Relaxed structures: I4/mcm BaTe2(112) on Fd-3m Si(111)

2 cells of BaTe2(112) on 11 of Si(111), with [1-10] along [2-31]; the film is strained by +3.8% and −2.0% in the plane and −0.2% along its normal. The learned potential PET-MAD placed the film on the substrate, for up to three pairs of terminations. DFT then relaxed up to 6 Å on each side of the interface, with the rest of the substrate held and the rest of the film rigid, and the same atoms of each slab alone.

The interface (28 Ba, 11 H, 176 Si and 56 Te atoms), relaxed in r2SCAN+rVV10:
271
Lattice="-1.9202 9.9774 0 -13.441 -3.3258 0 0 0 61.44" pbc="T T F"
H -13.43 -3.32 6.596
H -11.509 0.006 6.596
H -7.669 0.006 6.596
H -3.829 0.006 6.596
H -13.43 3.332 6.596
H -9.589 3.332 6.596
H -5.749 3.332 6.596
H -1.909 3.332 6.596
H -11.509 6.657 6.596
H -7.669 6.657 6.596
H -3.829 6.657 6.596
Si -13.432 -3.322 8.09
Si -11.512 0.004 8.09
Si -7.672 0.004 8.09
Si -3.832 0.004 8.09
Si -13.432 3.33 8.09
Si -9.592 3.33 8.09
Si -5.752 3.33 8.09
Si -1.911 3.33 8.09
Si -11.512 6.656 8.09
Si -7.672 6.656 8.09
Si -3.832 6.656 8.09
Si -11.513 -2.215 8.846
Si -13.433 1.111 8.846
Si -9.593 1.111 8.846
Si -5.753 1.111 8.846
Si -1.913 1.111 8.846
Si -11.513 4.437 8.846
Si -7.673 4.437 8.846
Si -3.833 4.437 8.846
Si -9.593 7.763 8.846
Si -5.753 7.763 8.846
Si -1.913 7.763 8.846
Si -11.512 -2.214 11.195
Si -13.432 1.112 11.195
Si -9.591 1.112 11.195
Si -5.751 1.112 11.195
Si -1.911 1.112 11.195
Si -11.512 4.438 11.195
Si -7.671 4.438 11.195
Si -3.831 4.438 11.195
Si -9.591 7.764 11.195
Si -5.751 7.764 11.195
Si -1.911 7.764 11.195
Si -13.431 -1.106 11.975
Si -9.591 -1.106 11.975
Si -5.751 -1.106 11.975
Si -11.511 2.22 11.975
Si -7.671 2.22 11.975
Si -3.831 2.22 11.975
Si -13.431 5.546 11.975
Si -9.591 5.546 11.975
Si -5.751 5.546 11.975
Si -1.911 5.546 11.975
Si -3.831 8.872 11.975
Si -13.441 -1.109 14.322
Si -9.601 -1.109 14.322
Si -5.76 -1.109 14.322
Si -11.521 2.217 14.322
Si -7.681 2.217 14.322
Si -3.84 2.217 14.322
Si -13.441 5.543 14.322
Si -9.601 5.543 14.322
Si -5.76 5.543 14.322
Si -1.92 5.543 14.322
Si -3.84 8.869 14.322
Si -11.521 0 15.105
Si -7.681 0 15.105
Si -3.84 0 15.105
Si 0 0 15.105
Si -13.441 3.326 15.105
Si -9.601 3.326 15.105
Si -5.76 3.326 15.105
Si -1.92 3.326 15.105
Si -11.521 6.652 15.105
Si -7.681 6.652 15.105
Si -3.84 6.652 15.105
Si -11.521 0 17.457
Si -7.681 0 17.457
Si -3.84 0 17.457
Si 0 0 17.457
Si -13.441 3.326 17.457
Si -9.601 3.326 17.457
Si -5.76 3.326 17.457
Si -1.92 3.326 17.457
Si -11.521 6.652 17.457
Si -7.681 6.652 17.457
Si -3.84 6.652 17.457
Si -11.521 -2.217 18.241
Si -13.441 1.109 18.241
Si -9.601 1.109 18.241
Si -5.76 1.109 18.241
Si -1.92 1.109 18.241
Si -11.521 4.434 18.241
Si -7.681 4.434 18.241
Si -3.84 4.434 18.241
Si -9.601 7.76 18.241
Si -5.76 7.76 18.241
Si -1.92 7.76 18.241
Si -11.521 -2.217 20.593
Si -13.441 1.109 20.593
Si -9.601 1.109 20.593
Si -5.76 1.109 20.593
Si -1.92 1.109 20.593
Si -11.521 4.434 20.593
Si -7.681 4.434 20.593
Si -3.84 4.434 20.593
Si -9.601 7.76 20.593
Si -5.76 7.76 20.593
Si -1.92 7.76 20.593
Si -13.441 -1.109 21.377
Si -9.601 -1.109 21.377
Si -5.76 -1.109 21.377
Si -11.521 2.217 21.377
Si -7.681 2.217 21.377
Si -3.84 2.217 21.377
Si -13.441 5.543 21.377
Si -9.601 5.543 21.377
Si -5.76 5.543 21.377
Si -1.92 5.543 21.377
Si -3.84 8.869 21.377
Si -13.441 -1.109 23.728
Si -9.601 -1.109 23.728
Si -5.76 -1.109 23.728
Si -11.521 2.217 23.728
Si -7.681 2.217 23.728
Si -3.84 2.217 23.728
Si -13.441 5.543 23.728
Si -9.601 5.543 23.728
Si -5.76 5.543 23.728
Si -1.92 5.543 23.728
Si -3.84 8.869 23.728
Si -11.521 0 24.512
Si -7.681 0 24.512
Si -3.84 0 24.512
Si 0 0 24.512
Si -13.441 3.326 24.512
Si -9.601 3.326 24.512
Si -5.76 3.326 24.512
Si -1.92 3.326 24.512
Si -11.521 6.652 24.512
Si -7.681 6.652 24.512
Si -3.84 6.652 24.512
Si -11.541 -0.008 26.875
Si -7.699 -0.023 26.871
Si -3.84 -0.003 26.867
Si -0.026 0.019 26.874
Si -13.428 3.343 26.852
Si -9.609 3.318 26.861
Si -5.757 3.322 26.853
Si -1.942 3.316 26.868
Si -11.547 6.65 26.887
Si -7.675 6.645 26.889
Si -3.836 6.639 26.873
Si -13.475 1.125 27.605
Si -9.617 1.098 27.64
Si -5.773 1.098 27.6
Si -7.681 4.408 27.637
Si -1.913 7.772 27.612
Si -11.56 -2.219 27.7
Si -1.945 1.111 27.714
Si -11.511 4.434 27.671
Si -3.846 4.423 27.672
Si -9.614 7.736 27.673
Si -5.741 7.767 27.663
Si -5.728 1.077 29.939
Si -13.423 1.177 29.947
Si -9.687 1.024 29.986
Si -11.572 4.368 30.032
Si -7.603 4.425 29.991
Si -3.959 4.389 30.034
Si -5.776 7.725 30.038
Si -1.809 7.834 29.957
Si -11.514 -2.293 30.085
Si -2.07 1.187 30.119
Si -9.654 7.739 30.054
Si -7.716 2.136 30.605
Si -2.001 5.579 30.591
Si -13.507 -1.054 30.7
Si -5.798 -1.133 30.707
Si -9.584 5.454 30.671
Si -3.786 8.876 30.688
Si -9.626 -1.131 30.886
Si -11.522 2.157 30.892
Si -5.782 5.576 30.932
Si -3.991 2.229 31.052
Si -13.389 5.488 31.052
Te -7.293 1.655 33.128
Te -13.636 -0.12 33.17
Te -2.172 6.062 33.209
Te -9.172 5.143 33.268
Te -3.085 8.766 33.266
Ba -11.009 -2.276 33.643
Ba -4.539 -0.447 33.627
Ba -12.231 3.189 33.847
Ba -5.232 4.297 33.799
Te -9.498 7.799 33.943
Te -9.528 1.042 34.692
Te -2.389 2.318 34.757
Te -5.244 7.138 36.09
Te -11.831 5.625 36.302
Te -11.792 -1.185 37.058
Ba -1.443 0.092 37.133
Te -5.025 0.502 37.057
Te -12.374 1.567 37.107
Ba -9.127 3.535 37.094
Ba -2.45 5.099 37.09
Ba -8.227 -1.386 37.163
Te -5.593 3.244 37.168
Te -13.951 4.906 38.019
Te -7.23 6.569 38.019
Te -8.059 1.128 39.51
Te -1.338 2.791 39.51
Ba -11.931 -2.427 40.434
Ba -5.21 -0.764 40.434
Ba -12.91 2.532 40.445
Ba -6.19 4.195 40.445
Te -9.775 4.5 40.429
Te -3.055 6.163 40.429
Te -10.267 7.251 40.45
Te -3.546 8.914 40.45
Te -10.068 0.64 41.373
Te -3.347 2.303 41.373
Te -12.817 5.177 42.864
Te -6.096 6.84 42.864
Ba -9.027 -1.734 43.798
Te -12.613 -1.428 43.783
Ba -2.307 -0.071 43.798
Te -5.892 0.235 43.783
Te -13.104 1.323 43.803
Te -6.384 2.986 43.803
Ba -9.968 3.285 43.788
Ba -3.247 4.948 43.788
Te -14.826 4.689 44.726
Te -8.105 6.352 44.726
Te -8.934 0.912 46.217
Te -2.213 2.574 46.217
Ba -12.806 -2.643 47.141
Ba -6.085 -0.98 47.141
Te -10.65 4.284 47.137
Te -3.929 5.947 47.137
Ba -13.785 2.315 47.152
Ba -7.065 3.978 47.152
Te -11.142 7.035 47.157
Te -4.421 8.698 47.157
Te -10.943 0.424 48.08
Te -4.222 2.087 48.08
Te -13.692 4.961 49.571
Te -6.971 6.623 49.571
Ba -9.902 -1.965 50.512
Te -13.486 -1.654 50.464
Ba -3.181 -0.302 50.512
Te -6.766 0.009 50.464
Te -13.993 1.08 50.484
Te -7.273 2.743 50.484
Ba -10.85 3.056 50.504
Ba -4.13 4.719 50.504
Te -8.996 6.129 51.434
Te -2.276 7.792 51.434
Te -9.79 0.64 52.981
Te -3.069 2.303 52.981
Ba -6.82 -1.192 53.727
Ba -0.1 0.471 53.727
Ba -7.844 3.707 53.737
Ba -1.124 5.37 53.737
Te -11.462 3.994 53.88
Te -4.741 5.657 53.88
Te -11.912 6.76 53.894
Te -5.191 8.423 53.894
Te -11.881 0.096 54.727
Te -5.16 1.759 54.727

The strained slab of I4/mcm BaTe2(112) alone (28 Ba and 56 Te atoms), relaxed in r2SCAN+rVV10:
84
Lattice="-1.9202 9.9774 0 -13.441 -3.3258 0 0 0 35.84" pbc="T T F"
Te -13.833 -0.259 7.021
Te -7.112 1.403 7.02
Te -9.394 7.563 7.814
Te -2.674 9.226 7.814
Te -9.089 4.769 7.892
Te -2.369 6.432 7.892
Ba -11.111 -2.174 7.975
Ba -4.39 -0.511 7.975
Ba -12.261 2.734 7.983
Ba -5.541 4.397 7.983
Te -9.253 0.94 8.746
Te -2.533 2.603 8.746
Te -11.934 5.347 10.284
Te -5.214 7.01 10.284
Ba -8.161 -1.521 11.179
Te -11.75 -1.242 11.24
Ba -1.441 0.142 11.178
Te -5.03 0.421 11.24
Te -12.233 1.518 11.246
Te -5.513 3.181 11.246
Ba -9.106 3.5 11.208
Ba -2.386 5.163 11.208
Te -13.974 4.882 12.151
Te -7.253 6.545 12.151
Te -8.082 1.104 13.642
Te -1.361 2.767 13.642
Ba -11.953 -2.451 14.566
Ba -5.233 -0.788 14.566
Ba -12.933 2.508 14.577
Ba -6.213 4.171 14.577
Te -9.798 4.476 14.561
Te -3.077 6.139 14.561
Te -10.289 7.227 14.582
Te -3.569 8.89 14.582
Te -10.091 0.616 15.505
Te -3.37 2.279 15.505
Te -12.839 5.153 16.995
Te -6.119 6.816 16.995
Ba -9.05 -1.758 17.93
Te -12.636 -1.452 17.915
Ba -2.33 -0.095 17.93
Te -5.915 0.211 17.915
Te -13.127 1.299 17.935
Te -6.406 2.962 17.935
Ba -9.991 3.261 17.92
Ba -3.27 4.924 17.92
Te -14.848 4.665 18.858
Te -8.128 6.328 18.858
Te -8.957 0.888 20.349
Te -2.236 2.55 20.349
Ba -12.828 -2.667 21.273
Ba -6.108 -1.004 21.273
Ba -13.808 2.291 21.284
Ba -7.088 3.954 21.284
Te -10.673 4.26 21.269
Te -3.952 5.923 21.269
Te -11.164 7.011 21.289
Te -4.444 8.674 21.289
Te -10.966 0.4 22.212
Te -4.245 2.063 22.212
Te -13.714 4.936 23.703
Te -6.994 6.599 23.703
Ba -9.925 -1.989 24.644
Te -13.509 -1.678 24.596
Ba -3.204 -0.326 24.644
Te -6.789 -0.015 24.596
Te -14.016 1.056 24.616
Te -7.295 2.719 24.616
Ba -10.873 3.032 24.636
Ba -4.152 4.695 24.636
Te -9.019 6.105 25.567
Te -2.298 7.768 25.567
Te -9.812 0.616 27.113
Te -3.092 2.279 27.113
Ba -6.843 -1.216 27.859
Ba -0.122 0.447 27.859
Ba -7.867 3.683 27.869
Ba -1.147 5.346 27.869
Te -11.485 3.97 28.012
Te -4.764 5.633 28.012
Te -11.934 6.736 28.026
Te -5.214 8.399 28.026
Te -11.903 0.072 28.859
Te -5.183 1.735 28.859
